Relaxed structures from a DFT study of interstitial H in amorphous In-Ga-Zn oxide (In:Ga:Zn = 3:2:1)

They can include metastable forms and reference structures, such as a clean host or a free molecule. Learned potentials proposed many of the starting structures, and made any amorphous part.

A periodic cell (Ga24HIn36O102Zn12, charge +1), relaxed in HSE06:
175
Lattice="13.0706 0 0 0 13.0706 0 0 0 13.0706" pbc="T T T"
In 2.14 12.718 0.017
Ga 10.963 2.059 0.148
O 7.018 12.261 0.155
O 12.083 9.247 0.251
Ga 5.459 11.267 0.381
O 10.372 12.068 0.357
Zn 8.159 2.49 0.681
O 8.773 9.237 0.71
In 12.259 11.339 0.748
O 6.26 1.776 0.845
O 0.639 3.033 0.895
O 10.293 3.651 0.873
O 3.229 1.337 0.987
O 4.497 4.032 1.085
Ga 7.852 5.848 1.084
Zn 0.61 8.307 1.101
O 3.839 11.764 1.127
Zn 4.555 5.98 1.17
In 10.495 8.061 1.253
O 5.886 9.739 1.34
O 6.452 6.899 1.48
In 2.577 3.435 1.648
O 7.676 4.124 1.591
Ga 0.032 5.351 1.587
O 0.92 12.213 1.606
O 11.468 1.173 1.666
O 9.643 6.072 1.666
Ga 7.146 0.083 1.826
O 1.791 5.38 2.126
In 3.81 9.467 2.075
O 12.358 7.095 2.151
O 8.507 1.266 2.271
O 1.707 9.321 2.308
Ga 4.106 0.375 2.355
In 7.753 9.74 2.448
In 10.046 12.78 2.406
In 6.001 3.36 2.462
O 4.062 7.363 2.535
O 8.265 11.685 2.458
Ga 10.252 4.458 2.602
In 12.829 2.293 2.723
O 12.146 4.346 2.84
O 11.532 11.249 2.789
O 5.717 12.636 2.891
O 4.691 1.971 3.257
O 9.908 8.636 3.28
Ga 1.263 12.378 3.394
O 1.635 2.942 3.543
O 5.089 4.961 3.547
Zn 2.527 6.587 3.48
O 2.911 0.054 3.748
In 5.958 6.91 3.681
O 7.268 8.516 3.936
O 0.089 0.645 4.039
Ga 12.163 7.042 4.036
Ga 11.079 9.916 3.955
O 4.303 10.084 3.982
O 9.923 3.54 4.141
Ga 1.19 9.449 4.085
Zn 8.848 1.927 4.157
O 7.814 5.933 4.162
O 12.52 8.835 4.343
O 9.835 0.196 4.547
Ga 8.988 7.314 4.516
O 7.049 2.766 4.556
Zn 0.946 4.376 4.682
O 10.638 6.29 4.689
O 1.136 11.134 4.716
Zn 2.396 1.638 4.777
O 0.522 6.241 4.775
In 5.463 11.586 4.764
Ga 5.529 1.789 4.89
O 2.245 8.177 4.889
Ga 4.396 4.543 5.159
O 2.789 5.41 5.288
In 11.808 12.755 5.259
O 7.363 10.924 5.379
O 10.791 10.85 5.474
O 4.021 2.741 5.574
Zn 7.505 4.58 5.557
Zn 3.917 8.895 5.627
O 5.383 7.535 5.704
O 5.755 0.301 5.884
O 12.73 3.639 5.941
In 10.791 4.508 5.945
O 8.703 8.09 6.145
In 6.827 9.017 6.095
In 9.031 11.741 6.137
Ga 1.79 6.816 6.172
O 5.702 4.831 6.396
O 11.499 1.301 6.637
O 1.757 1.557 6.647
O 4.934 10.35 6.552
O 8.931 4.516 6.845
Ga 0.036 2.186 7.013
O 12.707 11.944 6.965
O 8.739 0.383 7.336
O 3.221 7.623 7.32
In 1.576 11.909 7.457
In 3.492 2.712 7.568
In 4.774 6.248 7.562
O 0.809 6.754 7.692
O 11.241 8.3 7.738
In 6.716 0.648 7.769
In 11.959 10.185 7.755
O 9.756 10.67 7.938
Ga 10.344 1.095 8.004
O 11.284 4.992 8.13
In 9.223 8.54 8.089
O 5.436 2.224 8.191
O 7.17 9.088 8.218
Ga 4.82 11.028 8.228
O 3.436 12.281 8.238
O 1.114 9.944 8.298
O 3.553 4.627 8.353
Zn 12.091 6.728 8.371
O 13.032 2.153 8.87
In 9.202 4.93 8.901
In 1.917 7.984 8.939
O 6.161 12.091 8.86
O 9.955 2.537 9.07
H 1.523 2.262 9.208
O 2.523 2.28 9.376
O 5.525 6.828 9.381
O 1.055 12.597 9.402
O 4.622 9.658 9.496
O 10.8 0.071 9.588
O 8.987 7.043 9.559
Ga 6.135 8.551 9.595
Ga 6.245 2.997 9.661
In 11.862 3.615 9.726
O 7.316 4.47 9.657
Zn 9.853 11.258 9.769
O 7.231 1.435 9.953
O 11.926 10.41 9.953
In 2.96 0.31 10.113
O 12.694 7.459 10.231
In 3.002 4.356 10.34
In 0.931 10.703 10.405
O 2.474 6.411 10.512
In 12.686 0.422 10.586
In 9.209 1.195 10.567
O 0.644 4.151 10.745
O 10.359 4.599 10.689
O 2.266 9.038 10.736
O 8.495 12.213 10.893
In 6.396 12.684 10.891
O 5.143 3.772 10.965
In 6.239 5.712 11.026
O 9.47 9.57 11.024
O 4.674 0.822 11.212
In 11.476 8.823 11.227
Ga 3.864 10.123 11.198
Ga 8.694 7.745 11.279
O 6.872 8.227 11.297
O 2.763 11.61 11.337
In 0.513 6.116 11.488
O 1.497 1.082 11.641
O 12.08 2.13 11.731
O 5.478 10.952 11.653
Ga 3.067 7.513 11.974
O 0.106 11.873 12.021
Ga 0.935 2.811 12.13
O 2.723 3.499 12.232
O 8.022 5.952 12.273
O 4.701 6.534 12.334
O 10.288 7.363 12.272
O 9.32 1.7 12.483
In 4.599 2.398 12.631
In 10.3 5.256 12.566
In 8.816 11.014 12.628
O 3.923 9.018 12.768
O 12.359 5.432 12.999
O 1.554 7.191 12.958
Zn 5.877 8.212 13.042

A periodic cell (Ga24HIn36O102Zn12, charge +1), relaxed in r2SCAN:
175
Lattice="13.0706 0 0 0 13.0706 0 0 0 13.0706" pbc="T T T"
O 12.425 5.52 0.005
O 1.677 7.134 0.001
Zn 5.948 8.248 0.021
Ga 11.006 2.127 0.094
O 12.134 9.168 0.332
O 10.383 11.911 0.341
Ga 5.506 11.265 0.437
O 7.132 12.145 0.424
Zn 8.071 2.443 0.464
O 8.794 9.26 0.763
In 12.341 11.274 0.796
O 3.135 1.346 0.943
O 6.194 1.749 0.874
O 10.37 3.697 0.873
O 0.704 3.18 0.963
O 4.487 4.098 1.024
Ga 7.861 5.843 1.019
Zn 4.57 6.026 1.173
Zn 0.622 8.185 1.19
O 3.909 11.816 1.199
In 10.521 8.065 1.347
O 7.672 4.088 1.437
O 5.896 9.738 1.421
O 11.579 1.141 1.521
O 6.515 6.919 1.538
Ga 0.1 5.223 1.646
O 9.624 6.098 1.689
O 0.999 12.184 1.672
In 2.671 3.384 1.849
Ga 7.059 0.201 1.894
In 3.739 9.477 2.033
O 8.53 1.283 2.112
In 10.102 12.819 2.217
Ga 4.011 0.428 2.32
O 1.802 5.334 2.348
O 12.374 7.051 2.297
In 5.98 3.426 2.387
O 1.635 9.311 2.369
O 4.093 7.397 2.53
In 7.768 9.787 2.464
Ga 10.299 4.523 2.562
In 12.832 2.223 2.744
O 11.506 11.213 2.803
O 12.157 4.298 2.932
O 8.26 11.762 2.925
O 4.393 2.2 3.108
O 5.681 12.964 3.119
O 9.856 8.657 3.351
O 5.081 5.016 3.539
Zn 2.597 6.641 3.509
Ga 1.245 12.352 3.477
O 1.586 2.844 3.649
In 5.973 6.977 3.72
O 2.943 0.023 3.822
Zn 8.801 2.111 3.886
O 13.035 0.534 4.026
O 7.214 8.666 4.04
O 4.145 9.997 4.001
O 9.805 3.7 4.089
Ga 10.98 9.989 4.058
O 9.988 0.528 4.236
Ga 12.151 7.095 4.174
Ga 1.153 9.453 4.159
O 7.773 5.964 4.319
O 6.898 2.678 4.36
O 12.441 8.919 4.509
Ga 8.954 7.364 4.598
Ga 5.304 1.741 4.66
Zn 0.949 4.373 4.693
O 10.58 6.339 4.771
O 1.266 11.12 4.835
In 4.975 11.643 4.82
O 2.132 8.07 4.897
Zn 2.254 1.561 4.96
In 8.605 12.222 5.014
Ga 4.348 4.548 5.128
O 0.274 6.137 5.125
O 2.747 5.428 5.254
O 10.315 11.06 5.396
In 11.66 12.829 5.412
Zn 7.514 4.403 5.487
O 3.893 2.758 5.588
Zn 3.821 8.802 5.69
O 6.955 11.319 5.723
O 5.432 7.569 5.767
O 5.17 0.384 5.851
In 10.927 4.52 5.864
O 12.788 3.535 5.987
O 8.661 8.206 6.188
In 6.791 9.215 6.167
Ga 1.731 6.733 6.266
O 5.705 4.713 6.374
O 1.313 1.016 6.542
O 11.206 1.422 6.638
O 4.767 10.28 6.605
O 8.446 0.652 6.672
O 9.028 3.804 6.705
O 12.548 11.723 6.928
Ga 12.936 2.049 7.091
Ga 9.565 2.023 7.255
O 3.225 7.606 7.29
H 9.854 10.946 7.261
In 1.471 12.067 7.32
In 6.567 0.305 7.394
In 4.931 6.344 7.527
In 4.122 2.925 7.641
O 11.271 8.141 7.695
O 0.878 6.648 7.87
In 12.199 9.933 7.889
O 11.167 4.962 8.069
In 9.255 8.459 8.139
O 9.983 10.518 8.123
O 5.957 2.154 8.172
O 3.374 12.301 8.173
O 3.739 4.817 8.346
O 7.239 9.187 8.276
O 1.243 9.9 8.318
Ga 4.66 11.009 8.272
Zn 12.132 6.619 8.451
O 12.871 2.048 8.91
O 6.066 12.075 8.85
O 9.679 2.52 9.02
In 9.225 4.815 8.98
In 2.051 7.951 9.004
O 2.939 2.354 9.188
O 5.622 6.941 9.383
O 1.039 12.583 9.36
O 7.292 4.534 9.537
O 9.007 6.967 9.586
O 4.616 9.661 9.565
Ga 6.208 8.665 9.665
Ga 6.449 2.926 9.777
In 11.914 3.584 9.761
Zn 10.115 11.233 9.94
In 2.925 0.45 9.973
O 12.072 10.268 10.029
O 10.882 12.975 10.074
In 2.953 4.264 10.204
O 12.673 7.334 10.291
In 1.033 10.739 10.412
In 9.267 1.058 10.521
In 12.751 0.509 10.567
O 7.254 1.541 10.61
O 2.569 6.403 10.553
O 0.694 4.183 10.692
O 10.41 4.548 10.716
O 2.322 9.015 10.83
O 8.386 12.09 10.841
O 5.217 3.768 10.947
In 6.339 12.725 10.856
In 6.192 5.705 10.983
O 9.571 9.507 10.993
O 4.592 0.77 11.273
Ga 8.71 7.705 11.294
In 11.56 8.737 11.329
Ga 3.901 10.167 11.268
O 2.832 11.662 11.278
O 6.954 8.387 11.363
In 0.643 6.091 11.548
O 1.514 1.142 11.595
O 12.173 2.287 11.749
O 5.548 10.965 11.718
Ga 3.123 7.548 12.011
O 0.244 11.847 12.114
Ga 0.986 2.866 12.163
O 2.741 3.558 12.178
O 8.005 5.976 12.215
O 10.273 7.356 12.348
O 4.794 6.647 12.361
O 9.4 1.693 12.451
In 8.795 10.931 12.529
In 4.545 2.425 12.564
In 10.391 5.279 12.575
O 3.925 9.091 12.871
In 2.122 12.718 13.031

A periodic cell (Ga24HIn36O102Zn12, charge +1), relaxed in HSE06:
175
Lattice="13.0706 0 0 0 13.0706 0 0 0 13.0706" pbc="T T T"
O 12.436 5.501 0.019
Zn 5.93 8.234 0.018
Ga 10.943 2.127 0.059
O 12.102 9.188 0.345
Ga 5.493 11.263 0.448
O 10.377 11.961 0.367
Zn 8.078 2.476 0.521
O 7.124 12.123 0.463
O 10.321 3.704 0.846
O 8.789 9.304 0.83
In 12.312 11.292 0.788
O 3.166 1.328 0.939
O 6.202 1.749 0.87
O 0.738 3.102 0.947
O 4.458 4.069 1.041
Ga 7.861 5.838 1.02
Zn 4.566 6.006 1.163
Zn 0.614 8.232 1.176
O 3.891 11.8 1.195
In 10.492 8.089 1.367
O 5.887 9.737 1.434
O 11.506 1.189 1.522
O 7.638 4.104 1.477
O 6.491 6.889 1.515
Ga 0.092 5.315 1.679
O 9.621 6.102 1.692
O 0.957 12.202 1.662
In 2.65 3.373 1.844
Ga 7.064 0.196 1.908
O 8.529 1.282 2.117
In 3.758 9.459 2.056
Ga 4.011 0.409 2.334
O 1.812 5.342 2.31
O 12.377 7.072 2.299
In 10.101 12.827 2.266
In 5.954 3.406 2.399
O 1.661 9.306 2.365
Ga 10.303 4.52 2.545
O 4.101 7.384 2.538
In 7.73 9.832 2.512
In 12.827 2.231 2.694
O 11.499 11.226 2.804
O 12.16 4.299 2.883
O 8.278 11.782 2.947
O 4.415 2.162 3.143
O 5.674 12.921 3.097
O 9.918 8.64 3.377
O 5.057 4.993 3.538
Zn 2.607 6.62 3.518
Ga 1.216 12.358 3.461
O 1.56 2.866 3.636
In 5.985 6.924 3.71
O 2.898 0.043 3.798
Zn 8.797 2.127 3.892
O 13.017 0.559 4.014
O 7.29 8.552 3.989
O 4.155 10.03 3.998
O 9.847 3.687 4.069
Ga 1.167 9.453 4.149
Ga 10.999 10.001 4.068
Ga 12.136 7.117 4.18
O 9.955 0.531 4.281
O 7.781 5.918 4.311
O 6.894 2.68 4.367
O 12.459 8.927 4.502
Ga 8.947 7.338 4.57
Ga 5.325 1.723 4.703
Zn 0.919 4.373 4.707
O 10.589 6.325 4.773
O 1.224 11.125 4.798
In 5.086 11.61 4.834
Zn 2.225 1.556 4.914
O 2.154 8.084 4.898
Ga 4.341 4.532 5.132
O 0.307 6.167 5.074
In 8.608 12.226 5.077
O 2.742 5.412 5.273
O 10.346 11.082 5.405
In 11.674 12.828 5.41
Zn 7.494 4.392 5.507
O 7.033 11.092 5.497
O 3.885 2.734 5.59
O 5.423 7.561 5.74
Zn 3.842 8.817 5.674
O 5.369 0.342 5.864
In 10.89 4.518 5.866
O 12.76 3.565 6.016
O 8.66 8.111 6.198
In 6.814 9.122 6.154
Ga 1.734 6.751 6.251
O 5.691 4.774 6.35
O 1.344 1.066 6.561
O 11.231 1.399 6.644
O 4.794 10.284 6.598
O 9.033 3.75 6.686
O 8.451 0.626 6.77
O 12.581 11.739 6.936
Ga 12.935 2.066 7.095
Ga 9.604 2.013 7.274
O 3.233 7.602 7.296
H 9.838 10.982 7.325
In 1.474 12.119 7.368
In 4.898 6.321 7.53
In 6.583 0.53 7.593
In 3.879 2.895 7.631
O 11.285 8.188 7.696
O 0.867 6.7 7.848
In 12.211 9.967 7.917
O 5.792 2.351 8.075
O 11.144 4.993 8.062
In 9.271 8.454 8.116
O 9.981 10.52 8.16
Ga 4.679 11.022 8.245
O 3.378 12.311 8.202
O 7.251 9.143 8.261
O 1.241 9.915 8.348
O 3.677 4.799 8.353
Zn 12.124 6.647 8.446
O 6.086 12.068 8.8
O 12.879 2.052 8.913
O 9.8 2.55 9.029
In 9.259 4.852 9.025
In 2.051 7.967 8.988
O 2.866 2.339 9.259
O 5.626 6.906 9.371
O 1.052 12.581 9.397
O 7.342 4.527 9.564
O 9.036 7.002 9.599
Ga 6.208 8.635 9.643
O 4.652 9.682 9.559
Ga 6.417 2.955 9.7
In 11.899 3.559 9.768
In 2.943 0.433 10.027
O 7.284 1.365 9.988
Zn 10.112 11.221 9.985
O 12.084 10.254 10.054
O 10.887 12.962 10.107
In 2.909 4.279 10.216
O 12.627 7.324 10.318
In 1.043 10.734 10.43
In 9.275 1.059 10.469
O 2.531 6.407 10.547
In 12.755 0.505 10.571
O 0.675 4.175 10.722
O 10.465 4.603 10.727
O 2.348 9.021 10.807
In 6.363 12.674 10.803
O 8.392 12.113 10.916
O 5.303 3.735 10.987
In 6.207 5.697 10.994
O 9.572 9.533 11.065
O 4.686 0.8 11.221
Ga 8.708 7.723 11.303
O 6.942 8.363 11.349
Ga 3.92 10.164 11.261
O 2.847 11.662 11.302
In 11.548 8.74 11.351
In 0.616 6.093 11.547
O 1.512 1.113 11.619
O 12.155 2.257 11.748
O 5.55 10.975 11.73
Ga 3.111 7.548 12
O 2.762 3.523 12.144
O 0.252 11.821 12.122
Ga 0.992 2.842 12.164
O 8.002 5.979 12.218
O 4.768 6.619 12.343
O 9.321 1.794 12.357
O 10.255 7.372 12.379
In 4.549 2.409 12.574
In 10.409 5.304 12.587
In 8.798 10.954 12.594
O 3.943 9.076 12.855
O 1.641 7.171 13.038
In 2.112 12.7 13.056

A periodic cell (Ga24HIn36O102Zn12, charge +1), relaxed in r2SCAN:
175
Lattice="13.0706 0 0 0 13.0706 0 0 0 13.0706" pbc="T T T"
O 7.004 12.307 0.112
Ga 10.969 2.074 0.168
O 12.107 9.241 0.226
O 10.389 12.076 0.323
Ga 5.471 11.279 0.367
Zn 8.192 2.536 0.715
O 8.755 9.207 0.661
In 12.281 11.339 0.731
O 6.282 1.797 0.886
O 0.59 3.117 0.928
O 10.313 3.664 0.926
O 3.221 1.341 1.013
O 4.544 4.049 1.085
Ga 7.861 5.862 1.075
Zn 4.572 5.987 1.122
Zn 0.62 8.27 1.072
O 3.835 11.748 1.114
In 10.514 8.065 1.22
O 5.902 9.75 1.33
Ga 0.045 5.284 1.55
O 6.456 6.913 1.455
O 7.698 4.149 1.636
O 0.93 12.233 1.604
O 11.493 1.156 1.666
In 2.595 3.441 1.651
O 9.647 6.097 1.662
Ga 7.139 0.123 1.793
In 3.79 9.498 2.016
O 12.381 7.069 2.123
O 1.785 5.38 2.177
O 8.515 1.283 2.283
O 1.677 9.348 2.256
Ga 4.1 0.385 2.369
In 7.776 9.733 2.438
O 8.263 11.689 2.363
In 10.045 12.781 2.379
In 6.014 3.376 2.504
O 4.078 7.38 2.475
Ga 10.257 4.52 2.671
In 12.806 2.307 2.763
O 11.544 11.254 2.789
O 12.163 4.377 2.891
O 5.719 12.646 2.871
O 9.874 8.655 3.241
O 4.664 1.99 3.282
Zn 2.596 6.593 3.439
Ga 1.269 12.358 3.39
O 1.647 2.934 3.555
O 5.024 4.955 3.576
In 5.931 6.9 3.644
O 2.931 0.011 3.78
O 7.265 8.49 3.919
Ga 11.06 9.908 3.938
Ga 12.135 7.007 3.996
Ga 1.15 9.441 4.031
O 4.258 10.083 3.961
O 0.122 0.648 4.059
O 7.766 5.896 4.149
Zn 8.838 1.904 4.178
O 9.958 3.479 4.151
O 12.492 8.805 4.312
O 9.803 0.158 4.529
O 10.569 6.206 4.528
Ga 8.951 7.289 4.47
O 7.03 2.769 4.582
Zn 0.942 4.396 4.653
O 1.089 11.114 4.712
In 5.43 11.601 4.743
Zn 2.324 1.593 4.781
O 2.199 8.13 4.801
Ga 5.494 1.797 4.919
O 0.33 6.193 4.981
Ga 4.331 4.526 5.193
O 2.742 5.442 5.24
In 11.793 12.74 5.232
O 7.372 10.939 5.299
O 10.803 10.814 5.483
O 3.939 2.723 5.609
Zn 7.479 4.572 5.574
Zn 3.86 8.938 5.593
O 5.362 7.579 5.665
O 5.722 0.301 5.901
O 12.804 3.567 5.947
In 10.835 4.461 5.93
Ga 1.723 6.831 6.137
O 8.722 8.079 6.105
In 6.843 9.049 6.06
In 9.032 11.739 6.139
O 5.657 4.842 6.415
O 4.938 10.359 6.53
O 11.423 1.329 6.557
O 1.706 1.332 6.672
O 8.938 4.532 6.811
Ga 0.006 2.098 7.03
O 12.673 12.008 6.988
O 3.176 7.708 7.243
O 8.756 0.378 7.347
In 4.822 6.411 7.445
In 1.58 12.06 7.402
In 3.464 2.522 7.598
O 11.312 8.259 7.663
In 11.986 10.186 7.705
In 6.742 0.673 7.775
O 0.95 6.515 7.778
O 9.762 10.636 7.926
Ga 10.37 1.122 8.014
H 2.416 5.146 8
O 5.526 2.336 8.088
O 11.312 4.977 8.083
In 9.268 8.511 8.055
O 3.289 4.723 8.156
O 7.186 9.06 8.182
Ga 4.807 11.074 8.202
O 3.47 12.37 8.2
Zn 12.158 6.693 8.321
O 1.133 9.961 8.253
O 12.803 2.02 8.849
In 9.218 4.912 8.875
In 1.908 8.005 8.93
O 6.178 12.094 8.853
O 9.884 2.562 9.064
O 5.465 6.853 9.333
O 1.084 12.618 9.387
O 2.84 2.351 9.477
O 9.01 7.034 9.534
O 4.613 9.677 9.455
O 10.778 0.067 9.587
Ga 6.253 3.025 9.644
O 7.318 4.504 9.647
Ga 6.13 8.572 9.562
In 11.87 3.608 9.72
Zn 9.868 11.261 9.748
O 11.931 10.421 9.912
O 7.199 1.449 9.972
In 2.959 0.389 10.121
O 12.766 7.486 10.161
In 2.982 4.263 10.383
In 0.951 10.725 10.364
In 12.698 0.472 10.531
O 2.512 6.356 10.484
In 9.196 1.197 10.576
O 0.672 4.127 10.72
O 10.398 4.65 10.663
O 2.288 9.018 10.737
O 5.119 3.807 10.93
O 8.499 12.207 10.874
In 6.395 12.675 10.903
In 6.249 5.759 10.998
O 9.474 9.565 10.99
In 11.504 8.827 11.191
Ga 3.879 10.123 11.183
O 4.678 0.764 11.331
Ga 8.72 7.747 11.257
O 6.867 8.167 11.256
O 2.791 11.617 11.296
In 0.524 6.106 11.449
O 5.524 10.884 11.645
O 1.488 1.107 11.658
O 12.075 2.165 11.743
Ga 3.079 7.502 11.944
O 0.137 11.878 12.003
Ga 0.909 2.82 12.159
O 10.325 7.357 12.232
O 2.7 3.514 12.346
O 8.055 5.94 12.267
O 4.72 6.551 12.308
O 9.318 1.725 12.501
In 4.618 2.403 12.649
In 10.292 5.241 12.57
In 8.815 11.014 12.617
O 3.918 9.017 12.771
O 1.579 7.151 12.945
O 12.364 5.428 12.966
Zn 5.891 8.242 13.026
In 2.15 12.71 13.063

A periodic cell (Ga24HIn36O102Zn12, charge +1), relaxed in HSE06:
175
Lattice="13.0706 0 0 0 13.0706 0 0 0 13.0706" pbc="T T T"
In 2.156 12.708 0
O 7.013 12.277 0.145
Ga 10.95 2.064 0.153
O 12.093 9.238 0.225
O 10.367 12.074 0.336
Ga 5.462 11.276 0.365
Zn 8.155 2.501 0.696
O 8.772 9.234 0.678
In 12.259 11.34 0.71
O 6.256 1.788 0.879
O 0.602 3.082 0.917
O 10.3 3.665 0.886
O 3.219 1.339 1.012
O 4.514 4.042 1.097
Ga 7.86 5.845 1.058
Zn 4.586 5.983 1.131
Zn 0.617 8.276 1.061
O 3.839 11.751 1.116
In 10.502 8.062 1.226
O 5.893 9.743 1.321
O 6.466 6.902 1.457
In 2.575 3.441 1.643
O 7.674 4.133 1.608
Ga 0.031 5.311 1.564
O 0.918 12.213 1.576
O 11.459 1.174 1.668
O 9.642 6.081 1.656
Ga 7.138 0.093 1.819
In 3.81 9.485 2.038
O 12.367 7.075 2.129
O 1.777 5.379 2.156
O 8.503 1.268 2.275
O 1.71 9.309 2.256
Ga 4.099 0.393 2.372
In 7.761 9.737 2.422
O 8.255 11.685 2.435
In 10.039 12.774 2.389
In 5.999 3.373 2.491
O 4.094 7.374 2.498
Ga 10.249 4.48 2.62
In 12.81 2.297 2.732
O 11.526 11.241 2.755
O 12.145 4.357 2.862
O 5.709 12.653 2.89
O 9.897 8.637 3.246
O 4.671 1.992 3.287
Zn 2.59 6.585 3.441
Ga 1.256 12.369 3.36
O 1.625 2.941 3.55
O 5.066 4.96 3.585
In 5.958 6.908 3.651
O 2.902 0.039 3.754
O 7.266 8.518 3.915
Ga 11.069 9.913 3.926
O 0.096 0.642 4.026
Ga 12.139 7.026 4.006
Ga 1.164 9.439 4.019
O 4.291 10.1 3.958
O 9.928 3.523 4.142
Zn 8.844 1.918 4.16
O 7.785 5.928 4.169
O 12.503 8.819 4.301
O 9.825 0.18 4.527
Ga 8.976 7.305 4.485
O 7.032 2.771 4.582
O 10.601 6.253 4.616
Zn 0.919 4.387 4.668
O 1.095 11.116 4.659
Zn 2.326 1.608 4.779
O 2.219 8.157 4.821
In 5.454 11.604 4.755
Ga 5.501 1.804 4.918
O 0.395 6.217 4.909
Ga 4.348 4.533 5.19
O 2.76 5.442 5.242
In 11.806 12.74 5.233
O 10.792 10.841 5.449
O 7.368 10.957 5.359
O 3.956 2.734 5.614
Zn 7.486 4.577 5.57
Zn 3.886 8.947 5.583
O 5.387 7.593 5.673
O 5.725 0.31 5.899
In 10.811 4.491 5.934
O 12.758 3.587 5.962
Ga 1.749 6.839 6.127
O 8.724 8.108 6.106
In 6.854 9.058 6.065
In 9.048 11.749 6.134
O 5.659 4.86 6.418
O 4.932 10.373 6.535
O 11.453 1.282 6.588
O 1.705 1.387 6.672
O 8.938 4.539 6.828
O 12.709 11.945 6.947
Ga 0.002 2.12 7.042
O 8.754 0.371 7.348
O 3.198 7.687 7.258
In 4.847 6.421 7.447
In 1.575 12.039 7.445
In 3.473 2.532 7.596
O 11.311 8.269 7.676
In 11.998 10.176 7.74
In 6.742 0.672 7.766
O 0.942 6.565 7.756
O 9.782 10.637 7.92
Ga 10.369 1.111 8.022
H 2.433 5.142 8
In 9.274 8.516 8.045
O 5.532 2.328 8.09
O 11.301 4.983 8.105
O 3.293 4.713 8.167
O 7.196 9.058 8.182
Ga 4.803 11.077 8.205
O 3.45 12.355 8.22
Zn 12.156 6.699 8.338
O 1.143 9.96 8.279
O 6.16 12.115 8.848
O 12.794 2.033 8.858
In 9.213 4.916 8.886
In 1.926 8.008 8.92
O 9.882 2.543 9.068
O 5.492 6.854 9.329
O 1.07 12.616 9.403
O 2.853 2.342 9.469
O 9.022 7.043 9.527
O 4.63 9.685 9.463
O 10.771 0.059 9.599
Ga 6.254 3.02 9.644
Ga 6.141 8.576 9.562
In 11.859 3.609 9.723
O 7.317 4.499 9.65
Zn 9.854 11.254 9.747
O 11.948 10.388 9.924
O 7.195 1.445 9.974
In 2.946 0.392 10.132
O 12.738 7.455 10.195
In 2.979 4.246 10.382
In 0.95 10.722 10.38
In 12.687 0.466 10.539
O 2.513 6.338 10.486
In 9.183 1.188 10.568
O 0.658 4.12 10.733
O 10.378 4.622 10.671
O 2.292 9.012 10.72
O 5.12 3.802 10.927
O 8.478 12.204 10.877
In 6.382 12.679 10.892
In 6.242 5.746 10.993
O 9.485 9.567 11.003
Ga 8.716 7.746 11.245
In 11.499 8.812 11.201
Ga 3.876 10.125 11.181
O 4.672 0.766 11.325
O 6.878 8.19 11.252
O 2.775 11.611 11.306
In 0.537 6.095 11.457
O 5.507 10.914 11.644
O 1.487 1.089 11.663
O 12.075 2.142 11.748
Ga 3.084 7.496 11.934
O 0.106 11.875 11.989
Ga 0.909 2.803 12.153
O 10.304 7.359 12.245
O 2.702 3.494 12.328
O 8.038 5.944 12.254
O 4.726 6.543 12.307
O 9.306 1.724 12.48
In 10.307 5.252 12.557
In 8.815 11.017 12.608
In 4.604 2.393 12.652
O 3.929 9.009 12.747
O 1.579 7.162 12.928
O 12.368 5.435 12.972
Zn 5.888 8.229 13.017
